Relaxed surfaces of MgF2 (Pbcn)

Miller indices refer to the conventional cell with roughly a = 4.6 Å, b = 5.6 Å, c = 5.1 Å. A slab's termination, or an adsorbate's site, needn't be the most stable one. Unless it was free, the lattice is the bulk crystal's, which may come from another functional.

A (031) slab (48 F and 24 Mg atoms), relaxed in r2SCAN:
72
Lattice="4.5819 0 0 0 16.1215 0 0 0 25.5721" pbc="T T F"
F 3.282 0.444 7.293
F 3.777 13.544 7.552
F 3.528 10.76 8.098
Mg 2.249 1.732 8.221
F 1.122 3.213 8.169
Mg 4.331 15.208 8.189
F 3.007 7.879 8.349
Mg 4.452 12.251 8.817
F 0.96 0.476 8.872
F 3.397 5.079 8.901
Mg 2.395 9.536 8.994
F 1.011 13.918 9.211
F 3.542 2.192 9.52
Mg 2.432 6.56 9.596
F 1.241 11.057 9.628
Mg 0.064 3.874 9.662
F 3.419 15.525 9.885
F 1.205 8.248 10.015
F 3.282 12.659 10.334
F 1.105 5.385 10.455
Mg 4.571 0.888 10.634
F 3.335 9.828 10.703
Mg 2.187 14.257 10.747
F 1.122 2.51 10.849
F 3.569 6.958 11.137
Mg 2.25 11.329 11.436
F 3.628 4.105 11.472
Mg 0.036 8.585 11.538
F 1.186 15.769 11.519
F 1.155 12.945 11.838
F 3.346 1.213 12.098
Mg 0.066 5.63 12.204
Mg 2.339 2.908 12.34
F 1.028 10.104 12.318
F 3.26 14.523 12.456
F 1.105 7.272 12.635
F 3.477 11.672 12.937
F 1.322 4.421 13.116
Mg 2.243 16.036 13.232
F 3.554 8.84 13.254
Mg 4.516 13.315 13.369
F 1.236 1.61 13.474
F 3.427 5.999 13.734
Mg 4.546 10.359 14.034
F 3.396 3.175 14.053
Mg 2.332 7.615 14.136
F 0.953 14.839 14.1
F 1.013 11.986 14.435
F 3.459 0.313 14.723
Mg 2.394 4.687 14.825
Mg 0.011 1.935 14.938
F 1.247 9.116 14.869
F 3.477 13.559 15.117
F 1.3 6.285 15.238
F 3.377 10.696 15.557
F 1.163 3.419 15.688
F 3.341 7.887 15.944
Mg 4.518 15.07 15.91
Mg 2.15 12.384 15.976
F 1.04 0.631 16.052
F 3.571 5.026 16.361
Mg 2.186 9.408 16.578
F 3.622 2.346 16.7
F 1.185 13.865 16.671
Mg 0.13 6.693 16.755
F 1.575 11.065 17.223
Mg 2.333 1.09 17.351
Mg 0.251 3.736 17.383
F 3.459 15.731 17.403
F 1.054 8.184 17.474
F 0.805 5.4 18.02
F 1.3 2.378 18.279

A (032) slab (56 F and 28 Mg atoms), relaxed in r2SCAN:
84
Lattice="4.5819 0 0 0 18.7735 0 0 0 25.5424" pbc="T T F"
F 3.949 16.709 7.048
F 3.222 0.849 7.503
F 2.973 3.707 7.72
Mg 4.424 18.282 8.045
Mg 0.118 15.354 8.13
F 3.555 6.562 8.236
F 1.252 13.925 8.299
F 3.873 9.409 8.439
Mg 2.341 2.147 8.609
F 1.178 16.877 8.735
Mg 2.397 5.165 8.767
F 3.422 12.306 8.941
F 0.965 0.802 9.059
Mg 4.483 7.829 9.317
F 1.166 3.647 9.42
F 3.334 15.204 9.43
Mg 4.494 10.855 9.477
F 1.255 6.448 9.784
F 3.54 18.041 9.779
Mg 2.289 13.494 9.912
F 1.101 9.313 10.124
F 3.508 2.09 10.176
Mg 2.286 16.632 10.317
F 3.319 4.965 10.492
F 1.058 12.078 10.557
F 1.204 15.041 10.847
Mg 4.579 0.539 10.899
F 3.323 7.782 10.894
Mg 0.004 3.557 10.986
F 3.53 10.644 11.193
F 1.237 17.891 11.42
Mg 2.254 6.23 11.595
F 3.504 13.48 11.561
F 1.062 1.996 11.695
Mg 2.25 9.254 11.692
F 3.321 16.421 11.988
F 1.016 4.814 12.124
Mg 4.576 11.925 12.287
F 3.337 0.448 12.427
F 1.189 7.692 12.401
Mg 4.562 14.943 12.381
F 3.523 3.341 12.695
F 1.232 10.503 12.848
F 3.48 6.152 13.142
F 1.046 13.396 13.116
Mg 2.271 17.675 13.161
Mg 2.285 1.919 13.255
F 3.307 9.03 13.419
F 1.03 16.197 13.554
F 3.353 11.848 13.848
Mg 4.541 4.59 13.85
Mg 4.545 7.615 13.947
F 1.213 0.364 13.981
F 3.528 14.727 14.122
F 1.239 3.2 14.349
F 1.032 6.062 14.649
Mg 2.295 10.287 14.556
Mg 2.288 13.305 14.644
F 3.495 17.576 14.695
F 3.349 1.766 14.985
F 1.028 8.879 15.051
Mg 4.577 15.985 15.226
F 3.392 4.531 15.418
F 1.217 11.754 15.366
Mg 4.58 0.351 15.631
F 3.545 7.396 15.759
F 1.249 14.577 15.763
Mg 2.203 2.989 16.065
F 3.457 10.198 16.122
F 1.043 17.414 16.113
Mg 2.192 6.015 16.225
F 3.256 13.042 16.483
F 1.132 1.538 16.601
Mg 0.106 8.679 16.775
F 3.469 15.741 16.807
Mg 0.05 11.697 16.934
F 1.582 4.435 17.103
F 3.543 18.693 17.243
F 1.264 7.283 17.306
Mg 2.409 17.263 17.413
Mg 2.133 14.336 17.497
F 0.682 10.137 17.822
F 0.931 12.995 18.04
F 1.658 15.909 18.494

A (113) slab (56 F and 28 Mg atoms), relaxed in r2SCAN:
84
Lattice="7.2001 0 0 -1.5471 11.7422 0 0 0 26.0671" pbc="T T F"
F 5.817 8.641 7.089
F 0.659 6.721 7.829
F 0.76 10.466 7.873
Mg 0.37 8.599 7.957
Mg 4.298 8.404 8.161
F 3.258 5.831 8.362
F 4.775 0.035 8.561
F 2.479 8.505 8.663
F 4.454 3.439 9.1
Mg 1.466 5.489 9.064
Mg 4.903 5.263 9.234
F -0.214 1.877 9.34
F 5.279 7.182 9.258
Mg 1.47 11.533 9.299
Mg 6.461 0.068 9.431
F 4.895 9.772 9.413
F -0.402 4.81 9.541
F 0.194 8.695 9.907
F 1.869 3.76 10.016
F -0.368 11.524 10.14
F 3.447 1.196 10.73
Mg 0.027 3.196 10.696
F 1.549 6.547 10.689
Mg 2.025 8.461 10.677
F 2.238 10.372 10.68
Mg 3.617 3.172 10.785
Mg 5.671 8.473 10.764
F 4.106 5.193 11.02
F 6.032 0.131 11.331
F 3.813 7.984 11.343
F 5.475 3.006 11.649
F 6.133 6.891 11.833
F 0.891 1.906 12.029
Mg -0.856 11.693 12.078
Mg 2.708 11.691 12.11
F 5.839 9.731 12.192
F 0.518 4.463 12.293
Mg 0.7 6.395 12.513
Mg 4.301 6.412 12.536
F 1.193 8.367 12.481
F 3.125 3.341 12.724
F 0.893 11.209 12.814
F 2.528 6.234 13.344
F 3.213 10.108 13.253
Mg 1.352 3.163 13.532
F 4.46 1.208 13.586
Mg 4.953 3.179 13.554
F 5.135 5.112 13.774
F 5.467 11.586 13.875
F 4.762 7.669 14.038
Mg 1.398 9.626 13.957
Mg 4.961 9.624 13.989
F 6.72 2.684 14.234
F 0.178 6.569 14.418
F 1.839 1.591 14.724
F -0.379 9.443 14.737
F 1.547 4.382 15.047
Mg -0.018 1.101 15.304
Mg 2.036 6.402 15.282
F 2.206 8.379 15.337
Mg 3.628 1.114 15.39
F 4.104 3.028 15.378
Mg 5.626 6.379 15.371
F 1.868 10.945 15.387
F 4.474 9.793 15.927
F 3.784 5.815 16.051
F 5.459 0.879 16.161
F 6.055 4.765 16.526
Mg -0.808 9.507 16.636
F 5.867 7.698 16.727
F -0.789 11.545 16.654
F 0.374 2.393 16.809
Mg 0.75 4.312 16.833
Mg 2.635 9.784 16.768
Mg 4.187 4.085 17.003
F 1.198 6.136 16.967
F 3.174 1.07 17.404
F 0.878 9.539 17.506
F 2.395 3.744 17.705
Mg 1.355 1.171 17.906
Mg 5.283 0.975 18.11
F 4.994 2.853 18.238
F 3.345 10.851 18.194
F 7.036 0.934 18.978
